Relaxed structures from a DFT study of the reaction SiH2Cl2(g) → SiH2Cl* + Cl* (dissociative adsorption; SiH2Cl goes to the C atom and Cl to the Si atom) at the two atoms of one dimer (bare Si and bare C) on otherwise H-covered Si(001)-2×1

They can include metastable forms and reference structures, such as a clean host or a free molecule. Learned potentials proposed many of the starting structures, and made any amorphous part.

A slab (CCl2H48Si112), relaxed in r2SCAN+rVV10 with the first 64 atoms held:
163
Lattice="15.3748 0 0 0 15.3748 0 0 0 27.5" pbc="T T F"
H 1.922 0.789 6
H 5.766 0.789 6
H 9.609 0.789 6
H 13.453 0.789 6
H 1.922 3.055 6
H 5.766 3.055 6
H 9.609 3.055 6
H 13.453 3.055 6
H 1.922 4.633 6
H 5.766 4.633 6
H 9.609 4.633 6
H 13.453 4.633 6
H 1.922 6.899 6
H 5.766 6.899 6
H 9.609 6.899 6
H 13.453 6.899 6
H 1.922 8.476 6
H 5.766 8.476 6
H 9.609 8.476 6
H 13.453 8.476 6
H 1.922 10.742 6
H 5.766 10.742 6
H 9.609 10.742 6
H 13.453 10.742 6
H 1.922 12.32 6
H 5.766 12.32 6
H 9.609 12.32 6
H 13.453 12.32 6
H 1.922 14.586 6
H 5.766 14.586 6
H 9.609 14.586 6
H 13.453 14.586 6
Si 1.922 1.922 6.968
Si 5.766 1.922 6.968
Si 9.609 1.922 6.968
Si 13.453 1.922 6.968
Si 1.922 5.766 6.968
Si 5.766 5.766 6.968
Si 9.609 5.766 6.968
Si 13.453 5.766 6.968
Si 1.922 9.609 6.968
Si 5.766 9.609 6.968
Si 9.609 9.609 6.968
Si 13.453 9.609 6.968
Si 1.922 13.453 6.968
Si 5.766 13.453 6.968
Si 9.609 13.453 6.968
Si 13.453 13.453 6.968
Si 0 1.922 8.327
Si 3.844 1.922 8.327
Si 7.687 1.922 8.327
Si 11.531 1.922 8.327
Si 0 5.766 8.327
Si 3.844 5.766 8.327
Si 7.687 5.766 8.327
Si 11.531 5.766 8.327
Si 0 9.609 8.327
Si 3.844 9.609 8.327
Si 7.687 9.609 8.327
Si 11.531 9.609 8.327
Si 0 13.453 8.327
Si 3.844 13.453 8.327
Si 7.687 13.453 8.327
Si 11.531 13.453 8.327
Si 3.883 0 9.689
Si 7.665 0 9.695
Si 11.565 -0.001 9.687
Si 15.342 -0.001 9.686
Si 3.876 3.847 9.692
Si 7.64 3.839 9.676
Si 11.571 3.84 9.675
Si 15.33 3.851 9.697
Si 3.878 7.686 9.687
Si 7.654 7.687 9.675
Si 11.565 7.686 9.677
Si 15.35 7.687 9.677
Si 3.875 11.529 9.689
Si 7.642 11.536 9.674
Si 11.575 11.537 9.672
Si 15.328 11.525 9.695
Si 9.605 3.794 10.914
Si 9.603 7.685 10.939
Si 9.609 11.586 10.907
Si 1.924 0 10.959
Si 9.622 -0.001 10.978
Si 1.919 3.848 10.964
Si 1.924 7.685 10.962
Si 1.917 11.53 10.959
Si 5.775 0.001 11.137
Si 5.768 3.85 11.144
Si 5.772 7.683 11.126
Si 13.464 7.687 11.108
Si 5.768 11.528 11.137
Si 13.451 15.373 11.13
Si 13.433 3.865 11.152
Si 13.433 11.509 11.152
Si 9.624 5.716 12.199
Si 9.635 9.662 12.182
Si 1.924 1.922 12.274
Si 9.626 1.922 12.285
Si 1.921 5.768 12.287
Si 1.914 9.609 12.275
Si 1.924 13.452 12.275
Si 9.624 13.45 12.287
Si 5.777 1.926 12.545
Si 13.45 1.927 12.527
Si 5.775 9.593 12.537
Si 5.776 13.45 12.543
Si 13.449 13.444 12.532
Si 5.775 5.782 12.556
Si 13.409 5.81 12.554
Si 13.409 9.565 12.554
Si 7.85 9.66 13.723
Si 0.108 1.922 13.763
Si 3.734 1.923 13.772
Si 7.818 1.925 13.783
Si 11.436 1.976 13.785
Si 7.844 5.713 13.761
Si 0.089 5.771 13.763
Si 3.734 5.767 13.797
Si 11.34 5.999 13.768
Si 11.338 9.375 13.765
Si 0.09 9.605 13.761
Si 3.731 9.609 13.771
Si 7.815 13.447 13.784
Si 11.432 13.394 13.79
Si 0.109 13.451 13.766
Si 3.736 13.453 13.772
C 10.703 7.687 14.322
Si 8.915 7.692 14.402
Si 0.714 0 14.985
Si 3.123 0.001 14.99
Si 10.837 -0.001 14.985
Si 0.702 3.847 14.982
Si 3.11 3.838 14.998
Si 8.468 3.829 15.014
Si 10.863 3.969 14.986
Si 0.691 7.689 14.985
Si 3.087 7.697 14.986
Si 10.851 11.399 14.99
Si 0.709 11.525 14.983
Si 3.119 11.53 14.988
Si 8.452 11.53 15.004
Si 8.429 15.373 14.992
H 6.064 8.209 15.741
H 0.179 0 16.379
H 3.656 0.001 16.384
H 7.896 0 16.387
H 11.359 0 16.384
H 0.167 3.841 16.376
H 3.625 3.817 16.398
H 7.923 3.85 16.401
H 11.379 3.921 16.387
H 0.166 7.692 16.382
H 3.573 7.728 16.4
H 11.363 11.445 16.392
H 0.178 11.527 16.379
H 3.654 11.521 16.384
H 7.878 11.478 16.382
Si 6.267 7.832 17.153
Cl 5.789 5.867 17.406
Cl 8.267 8.081 17.555
H 5.504 8.662 18.098

A slab (CCl2H48Si112), relaxed in r2SCAN+rVV10 with the first 64 atoms held:
163
Lattice="15.3748 0 0 0 15.3748 0 0 0 27.5" pbc="T T F"
H 1.922 0.789 6
H 5.766 0.789 6
H 9.609 0.789 6
H 13.453 0.789 6
H 1.922 3.055 6
H 5.766 3.055 6
H 9.609 3.055 6
H 13.453 3.055 6
H 1.922 4.633 6
H 5.766 4.633 6
H 9.609 4.633 6
H 13.453 4.633 6
H 1.922 6.899 6
H 5.766 6.899 6
H 9.609 6.899 6
H 13.453 6.899 6
H 1.922 8.476 6
H 5.766 8.476 6
H 9.609 8.476 6
H 13.453 8.476 6
H 1.922 10.742 6
H 5.766 10.742 6
H 9.609 10.742 6
H 13.453 10.742 6
H 1.922 12.32 6
H 5.766 12.32 6
H 9.609 12.32 6
H 13.453 12.32 6
H 1.922 14.586 6
H 5.766 14.586 6
H 9.609 14.586 6
H 13.453 14.586 6
Si 1.922 1.922 6.968
Si 5.766 1.922 6.968
Si 9.609 1.922 6.968
Si 13.453 1.922 6.968
Si 1.922 5.766 6.968
Si 5.766 5.766 6.968
Si 9.609 5.766 6.968
Si 13.453 5.766 6.968
Si 1.922 9.609 6.968
Si 5.766 9.609 6.968
Si 9.609 9.609 6.968
Si 13.453 9.609 6.968
Si 1.922 13.453 6.968
Si 5.766 13.453 6.968
Si 9.609 13.453 6.968
Si 13.453 13.453 6.968
Si 0 1.922 8.327
Si 3.844 1.922 8.327
Si 7.687 1.922 8.327
Si 11.531 1.922 8.327
Si 0 5.766 8.327
Si 3.844 5.766 8.327
Si 7.687 5.766 8.327
Si 11.531 5.766 8.327
Si 0 9.609 8.327
Si 3.844 9.609 8.327
Si 7.687 9.609 8.327
Si 11.531 9.609 8.327
Si 0 13.453 8.327
Si 3.844 13.453 8.327
Si 7.687 13.453 8.327
Si 11.531 13.453 8.327
Si 3.882 0 9.689
Si 7.664 0 9.694
Si 11.565 0 9.688
Si 15.342 0 9.687
Si 3.875 3.846 9.69
Si 7.641 3.839 9.674
Si 11.574 3.839 9.676
Si 15.328 3.851 9.697
Si 3.877 7.687 9.686
Si 7.655 7.687 9.674
Si 11.567 7.687 9.678
Si 15.349 7.687 9.677
Si 3.875 11.529 9.69
Si 7.641 11.536 9.674
Si 11.574 11.535 9.676
Si 15.328 11.524 9.697
Si 9.607 3.793 10.911
Si 9.606 7.687 10.938
Si 9.607 11.582 10.911
Si 1.924 0 10.959
Si 9.62 0 10.979
Si 1.917 3.847 10.961
Si 1.923 7.687 10.96
Si 1.917 11.528 10.961
Si 5.775 0 11.137
Si 13.451 0 11.131
Si 5.768 3.846 11.136
Si 5.773 7.687 11.122
Si 13.465 7.687 11.111
Si 5.768 11.529 11.136
Si 13.434 3.869 11.158
Si 13.434 11.505 11.158
Si 9.629 5.714 12.191
Si 9.629 9.661 12.191
Si 1.924 1.923 12.275
Si 9.622 1.924 12.287
Si 1.917 5.768 12.279
Si 1.917 9.607 12.279
Si 1.924 13.452 12.275
Si 9.622 13.451 12.287
Si 5.776 1.925 12.543
Si 13.451 1.929 12.531
Si 5.773 5.779 12.536
Si 5.773 9.596 12.536
Si 5.776 13.449 12.543
Si 13.451 13.445 12.531
Si 13.41 5.815 12.564
Si 13.41 9.559 12.564
Si 7.84 5.712 13.734
Si 7.84 9.663 13.734
Si 0.11 1.924 13.767
Si 3.736 1.923 13.772
Si 7.814 1.928 13.786
Si 11.432 1.978 13.785
Si 0.097 5.777 13.771
Si 3.735 5.768 13.773
Si 11.331 6.008 13.772
Si 11.331 9.367 13.772
Si 0.097 9.598 13.771
Si 3.735 9.607 13.773
Si 7.814 13.447 13.786
Si 11.433 13.397 13.785
Si 0.11 13.451 13.767
Si 3.736 13.452 13.772
Si 8.896 7.687 14.399
C 10.694 7.687 14.358
Si 0.716 0 14.986
Si 3.125 0 14.99
Si 8.427 0 14.994
Si 10.836 0 14.985
Si 0.711 3.85 14.984
Si 3.121 3.845 14.989
Si 8.456 3.843 15.01
Si 10.855 3.971 14.986
Si 0.725 7.687 14.998
Si 3.131 7.687 14.997
Si 10.854 11.403 14.987
Si 0.711 11.525 14.984
Si 3.121 11.529 14.989
Si 8.456 11.532 15.01
H 0.181 0 16.38
H 3.658 0 16.384
H 7.897 0 16.39
H 11.359 0 16.383
H 0.18 3.844 16.38
H 3.653 3.847 16.385
H 7.893 3.89 16.392
H 11.37 3.905 16.388
H 0.191 7.687 16.393
H 3.674 7.688 16.388
H 0.18 11.53 16.38
H 3.653 11.528 16.385
H 7.893 11.483 16.392
H 11.369 11.471 16.389
H 11.014 6.444 17.191
H 11.016 8.93 17.192
Cl 8.404 7.689 17.343
Si 10.444 7.687 17.726
Cl 10.663 7.687 19.756
